Relaxed structures from a DFT study of these cases:
- a 2-atom Ni cluster on bare GaN(10-10)
- a single Ni adatom on bare GaN(10-10)
- a 3-atom Ni cluster on bare GaN(10-10)
- a 4-atom Ni cluster on bare GaN(10-10)
- a 5-atom Ni cluster on bare GaN(10-10)
- a 6-atom Ni cluster on bare GaN(10-10)

They can include metastable forms and reference structures, such as a clean host or a free molecule. Learned potentials proposed many of the starting structures, and made any amorphous part.

A slab (Ga48N48Ni6), relaxed in rev-vdW-DF2 with the first 48 atoms held:
102
Lattice="10.8451 0 0 -4.9375 9.0948 0 0 0 27.6" pbc="T T F"
N 8.517 0.959 2
N 0.464 2.475 2
N 3.256 3.991 2
N 6.048 5.507 2
N -2.005 7.022 2
N 0.787 8.538 2
Ga 1.319 0.9 2.248
Ga 4.111 2.416 2.248
Ga 6.903 3.932 2.248
Ga -1.15 5.448 2.248
Ga 1.642 6.964 2.248
Ga 4.434 8.479 2.248
Ga 6.825 0.746 2.797
Ga -1.228 2.262 2.797
Ga 1.564 3.778 2.797
Ga 4.356 5.293 2.797
Ga -3.697 6.809 2.797
Ga -0.904 8.325 2.797
N 3.105 0.939 2.882
N 5.898 2.455 2.882
N -2.156 3.97 2.882
N 0.637 5.486 2.882
N 3.429 7.002 2.882
N -4.624 8.518 2.882
N 7.118 0.207 4.729
N -0.935 1.723 4.729
N 1.857 3.238 4.729
N 4.649 4.754 4.729
N -3.404 6.27 4.729
N -0.612 7.786 4.729
Ga -0.011 0.02 4.779
Ga 2.781 1.536 4.779
Ga 5.573 3.052 4.779
Ga -2.48 4.567 4.779
Ga 0.312 6.083 4.779
Ga 3.105 7.599 4.779
N 1.699 0.199 5.649
Ga 8.215 1.514 5.622
N 4.491 1.715 5.649
Ga 0.162 3.03 5.622
N 7.284 3.231 5.649
Ga 2.955 4.546 5.622
N -0.77 4.747 5.649
Ga 5.747 6.062 5.622
N 2.023 6.263 5.649
Ga -2.306 7.578 5.622
N 4.815 7.778 5.649
Ga 0.486 9.093 5.622
Ga 1.378 0.756 7.509
N 8.51 0.966 7.516
Ga 4.199 2.288 7.509
N 0.463 2.478 7.508
Ga 6.978 3.791 7.536
N 3.254 3.993 7.508
Ga -1.082 5.301 7.516
N 6.046 5.516 7.516
Ga 1.729 6.827 7.516
N -2.015 7.012 7.473
Ga 4.511 8.34 7.537
N 0.801 8.541 7.473
Ga 6.79 0.758 8.434
N 3.098 0.953 8.371
Ga -1.232 2.287 8.43
Ga 1.557 3.79 8.429
Ga 4.337 5.311 8.43
N 0.635 5.489 8.413
Ga -3.688 6.845 8.434
Ga -0.91 8.335 8.364
N 5.871 2.484 8.469
N -2.164 3.998 8.461
N 3.41 7.025 8.461
N -4.634 8.556 8.469
N -0.595 7.756 10.145
Ga 2.839 1.43 10.226
N 7.102 0.178 10.32
N -0.929 1.722 10.34
N 1.881 3.193 10.308
N 4.646 4.748 10.34
Ga 0.327 6.056 10.261
N -3.372 6.268 10.32
Ga 5.598 3.036 10.391
Ga 8.342 4.531 10.369
Ga 3.148 7.599 10.368
Ga 5.897 9.086 10.392
Ga 8.117 1.635 10.979
Ga 5.698 6.21 10.979
N 1.742 0.133 11.18
N 4.524 1.643 11.179
N -0.792 4.778 11.247
N 2.009 6.298 11.246
Ga 0.095 3.093 11.267
N 7.273 3.238 11.253
Ga 2.939 4.637 11.267
Ga -2.182 7.53 11.29
N 4.814 7.791 11.253
Ga 0.458 8.963 11.291
Ni 2.149 2.7 12.248
Ni -0.925 5.971 12.712
Ni 1.082 7.059 12.713
Ni 2.048 0.467 12.967
Ni 4.076 1.569 12.966
Ni -0.883 8.287 13.259

A slab (Ga48N48Ni6, net moment 4 μB), relaxed in PBEsol with the first 48 atoms held:
102
Lattice="10.8451 0 0 -4.9375 9.0948 0 0 0 27.6" pbc="T T F"
N 8.517 0.959 2
N 0.464 2.475 2
N 3.256 3.991 2
N 6.048 5.507 2
N -2.005 7.022 2
N 0.787 8.538 2
Ga 1.319 0.9 2.248
Ga 4.111 2.416 2.248
Ga 6.903 3.932 2.248
Ga -1.15 5.448 2.248
Ga 1.642 6.964 2.248
Ga 4.434 8.479 2.248
Ga 6.825 0.746 2.797
Ga -1.228 2.262 2.797
Ga 1.564 3.778 2.797
Ga 4.356 5.293 2.797
Ga -3.697 6.809 2.797
Ga -0.904 8.325 2.797
N 3.105 0.939 2.882
N 5.898 2.455 2.882
N -2.156 3.97 2.882
N 0.637 5.486 2.882
N 3.429 7.002 2.882
N -4.624 8.518 2.882
N 7.118 0.207 4.729
N -0.935 1.723 4.729
N 1.857 3.238 4.729
N 4.649 4.754 4.729
N -3.404 6.27 4.729
N -0.612 7.786 4.729
Ga -0.011 0.02 4.779
Ga 2.781 1.536 4.779
Ga 5.573 3.052 4.779
Ga -2.48 4.567 4.779
Ga 0.312 6.083 4.779
Ga 3.105 7.599 4.779
N 1.699 0.199 5.649
Ga 8.215 1.514 5.622
N 4.491 1.715 5.649
Ga 0.162 3.03 5.622
N 7.284 3.231 5.649
Ga 2.955 4.546 5.622
N -0.77 4.747 5.649
Ga 5.747 6.062 5.622
N 2.023 6.263 5.649
Ga -2.306 7.578 5.622
N 4.815 7.778 5.649
Ga 0.486 9.093 5.622
Ga 1.393 0.769 7.503
N 8.514 0.958 7.463
Ga 4.186 2.272 7.516
N 0.467 2.477 7.463
Ga 6.971 3.787 7.5
N 3.242 3.985 7.498
Ga -1.066 5.312 7.5
N 6.041 5.503 7.484
Ga 1.721 6.822 7.516
N -1.998 7.026 7.484
Ga 4.504 8.345 7.503
N 0.8 8.547 7.498
Ga 6.844 0.784 8.409
N 3.083 0.957 8.426
Ga -1.25 2.302 8.353
N 5.887 2.481 8.418
Ga 1.522 3.782 8.409
N -2.177 4.011 8.378
Ga 4.335 5.315 8.366
N 0.62 5.509 8.418
Ga -3.706 6.827 8.352
N 3.426 7.031 8.426
Ga -0.911 8.355 8.366
N -4.629 8.526 8.403
N -0.935 1.723 10.12
N -3.383 6.23 10.248
Ga -0.018 0.034 10.252
N 7.159 0.2 10.287
Ga 2.82 1.531 10.333
Ga 5.585 2.986 10.327
N 1.84 3.2 10.287
Ga -2.439 4.492 10.265
N 4.665 4.716 10.269
Ga 0.36 6.038 10.326
Ga 3.087 7.564 10.333
N -0.588 7.752 10.269
Ga 5.376 0.138 10.896
Ga 2.863 4.661 10.896
Ga 5.702 6.144 10.948
Ga -2.35 7.659 10.95
N 7.293 3.191 11.11
N -0.741 4.716 11.11
N 1.718 0.183 11.194
N 4.494 1.704 11.173
N 2.03 6.254 11.173
N 4.818 7.754 11.194
Ga 8.324 1.502 11.271
Ga 0.114 2.933 11.271
Ni 0.732 1.003 12.574
Ni 4.668 9.028 12.575
Ni 7.744 3.367 12.889
Ni -1.135 4.434 12.889
Ni -1.146 2.111 13.372
Ni -1.957 3.607 14.821

A slab (Ga48N48Ni6, net moment 4 μB), relaxed in rev-vdW-DF2 with the first 48 atoms held:
102
Lattice="10.8451 0 0 -4.9375 9.0948 0 0 0 27.6" pbc="T T F"
N 8.517 0.959 2
N 0.464 2.475 2
N 3.256 3.991 2
N 6.048 5.507 2
N -2.005 7.022 2
N 0.787 8.538 2
Ga 1.319 0.9 2.248
Ga 4.111 2.416 2.248
Ga 6.903 3.932 2.248
Ga -1.15 5.448 2.248
Ga 1.642 6.964 2.248
Ga 4.434 8.479 2.248
Ga 6.825 0.746 2.797
Ga -1.228 2.262 2.797
Ga 1.564 3.778 2.797
Ga 4.356 5.293 2.797
Ga -3.697 6.809 2.797
Ga -0.904 8.325 2.797
N 3.105 0.939 2.882
N 5.898 2.455 2.882
N -2.156 3.97 2.882
N 0.637 5.486 2.882
N 3.429 7.002 2.882
N -4.624 8.518 2.882
N 7.118 0.207 4.729
N -0.935 1.723 4.729
N 1.857 3.238 4.729
N 4.649 4.754 4.729
N -3.404 6.27 4.729
N -0.612 7.786 4.729
Ga -0.011 0.02 4.779
Ga 2.781 1.536 4.779
Ga 5.573 3.052 4.779
Ga -2.48 4.567 4.779
Ga 0.312 6.083 4.779
Ga 3.105 7.599 4.779
N 1.699 0.199 5.649
Ga 8.215 1.514 5.622
N 4.491 1.715 5.649
Ga 0.162 3.03 5.622
N 7.284 3.231 5.649
Ga 2.955 4.546 5.622
N -0.77 4.747 5.649
Ga 5.747 6.062 5.622
N 2.023 6.263 5.649
Ga -2.306 7.578 5.622
N 4.815 7.778 5.649
Ga 0.486 9.093 5.622
Ga 1.396 0.766 7.521
N 8.513 0.959 7.479
Ga 4.187 2.269 7.535
N 0.466 2.478 7.479
Ga 6.972 3.783 7.517
N 3.243 3.987 7.513
Ga -1.062 5.309 7.517
N 6.042 5.504 7.498
Ga 1.723 6.819 7.535
N -1.998 7.026 7.498
Ga 4.505 8.341 7.521
N 0.797 8.547 7.513
Ga 6.844 0.778 8.442
Ga -1.245 2.293 8.393
Ga 1.527 3.779 8.442
N -2.175 4.007 8.409
Ga 4.339 5.312 8.402
Ga -3.703 6.823 8.387
Ga -0.911 8.349 8.403
N -4.629 8.526 8.434
N 3.082 0.957 8.465
N 5.886 2.481 8.456
N 0.621 5.51 8.456
N 3.426 7.032 8.465
N -0.932 1.718 10.179
Ga -0.012 0.023 10.295
N 7.159 0.202 10.334
N 1.84 3.2 10.334
Ga -2.439 4.493 10.302
N 4.664 4.721 10.318
N -3.384 6.234 10.291
N -0.593 7.755 10.318
Ga 2.819 1.523 10.388
Ga 5.585 2.986 10.378
Ga 0.36 6.038 10.378
Ga 3.093 7.561 10.387
Ga 5.38 0.13 10.986
Ga 2.867 4.654 10.986
Ga 5.711 6.133 11.051
Ga -2.345 7.642 11.059
N 7.296 3.196 11.176
N -0.747 4.716 11.175
N 2.028 6.258 11.249
N 1.707 0.182 11.271
Ga 8.318 1.503 11.339
N 4.492 1.708 11.25
Ga 0.116 2.94 11.34
N 4.824 7.765 11.27
Ni 0.744 1.022 12.689
Ni 4.648 9.031 12.691
Ni 7.684 3.448 12.979
Ni -1.175 4.527 12.978
Ni -1.167 2.156 13.453
Ni 8.849 3.666 14.932
